Relaxed structures: In0.625Al0.375As/GaAs0.0625Sb0.9375 on InP(001)

Each layer is strained to the substrate's lattice, and an alloy is one quasirandom cell.

A superlattice of the two layers (Al7As26Ga24In17Sb22), relaxed in r2SCAN:
96
Lattice="8.3226 0 0 0 8.3226 0 0 0 36.6677" pbc="T T T"
In 4.152 0 0.742
In 0.041 4.161 0.7
Al 4.123 4.161 0.686
In 0.01 0 0.757
As 6.132 4.161 2.096
As 2.197 4.161 2.195
As 2.084 0 2.328
As 6.238 0 2.287
In 2.122 2.119 3.839
In 6.202 2.136 3.764
In 2.122 6.204 3.839
In 6.202 6.186 3.764
As 8.292 2.197 5.32
As 8.292 6.125 5.32
As 4.196 2.085 5.439
As 4.196 6.237 5.439
Al 4.204 0 6.772
In 8.267 0 6.763
Al 4.199 4.161 6.769
Al 8.278 4.161 6.764
As 2.078 4.161 8.011
As 2.184 0 8.128
As 6.236 4.161 8.197
As 6.123 0 8.313
In 2.121 2.123 9.632
Al 6.206 2.116 9.623
In 2.121 6.199 9.632
Al 6.206 6.206 9.623
As 8.219 2.089 11.007
As 8.219 6.233 11.007
As 4.274 2.203 11.138
As 4.274 6.12 11.138
In 4.202 0 12.57
In 8.281 0 12.562
Al 4.214 4.161 12.622
In 8.269 4.161 12.594
As 2.173 4.161 13.992
As 2.077 0 14.072
As 6.146 4.161 14.138
As 6.245 0 14.171
In 2.099 2.103 15.611
In 2.099 6.219 15.611
In 6.229 2.077 15.722
In 6.229 6.246 15.722
As 0.043 2.077 17.232
As 0.043 6.246 17.232
As 4.122 2.064 17.265
As 4.122 6.259 17.265
Ga 0.1 0 18.612
Ga 4.066 0 18.648
Ga 0.02 4.161 18.559
Ga 4.142 4.161 18.571
As 2.074 0 20.109
Sb 6.252 0 20.102
Sb 2.078 4.161 20.139
Sb 6.245 4.161 20.104
Ga 2.077 1.977 21.589
Ga 2.077 6.345 21.589
Ga 6.245 2.079 21.661
Ga 6.245 6.244 21.661
Sb 0.016 2.063 23.198
Sb 4.145 2.062 23.193
Sb 0.016 6.26 23.198
Sb 4.145 6.26 23.193
Ga 4.164 0 24.776
Ga 8.32 0 24.779
Ga 0.015 4.161 24.752
Ga 4.148 4.161 24.752
Sb 2.081 0 26.333
Sb 6.242 0 26.335
Sb 2.079 4.161 26.335
Sb 6.245 4.161 26.333
Ga 2.078 2.079 27.896
Ga 6.245 2.065 27.913
Ga 2.078 6.243 27.896
Ga 6.245 6.257 27.913
Sb 0.013 2.053 29.481
Sb 4.149 2.061 29.467
Sb 0.013 6.269 29.481
Sb 4.149 6.262 29.467
Ga 4.164 4.161 30.992
Ga 8.32 4.161 30.997
Ga 0.088 0 31.114
Ga 4.075 0 31.079
Sb 2.084 4.161 32.541
As 2.101 0 32.559
Sb 6.223 0 32.585
Sb 6.239 4.161 32.559
Ga 2.101 1.993 34.023
Ga 2.101 6.33 34.023
Ga 6.219 2.088 34.137
Ga 6.219 6.234 34.137
Sb 0.032 2.054 35.598
Sb 0.032 6.269 35.598
Sb 4.125 2.139 35.676
Sb 4.125 6.184 35.676
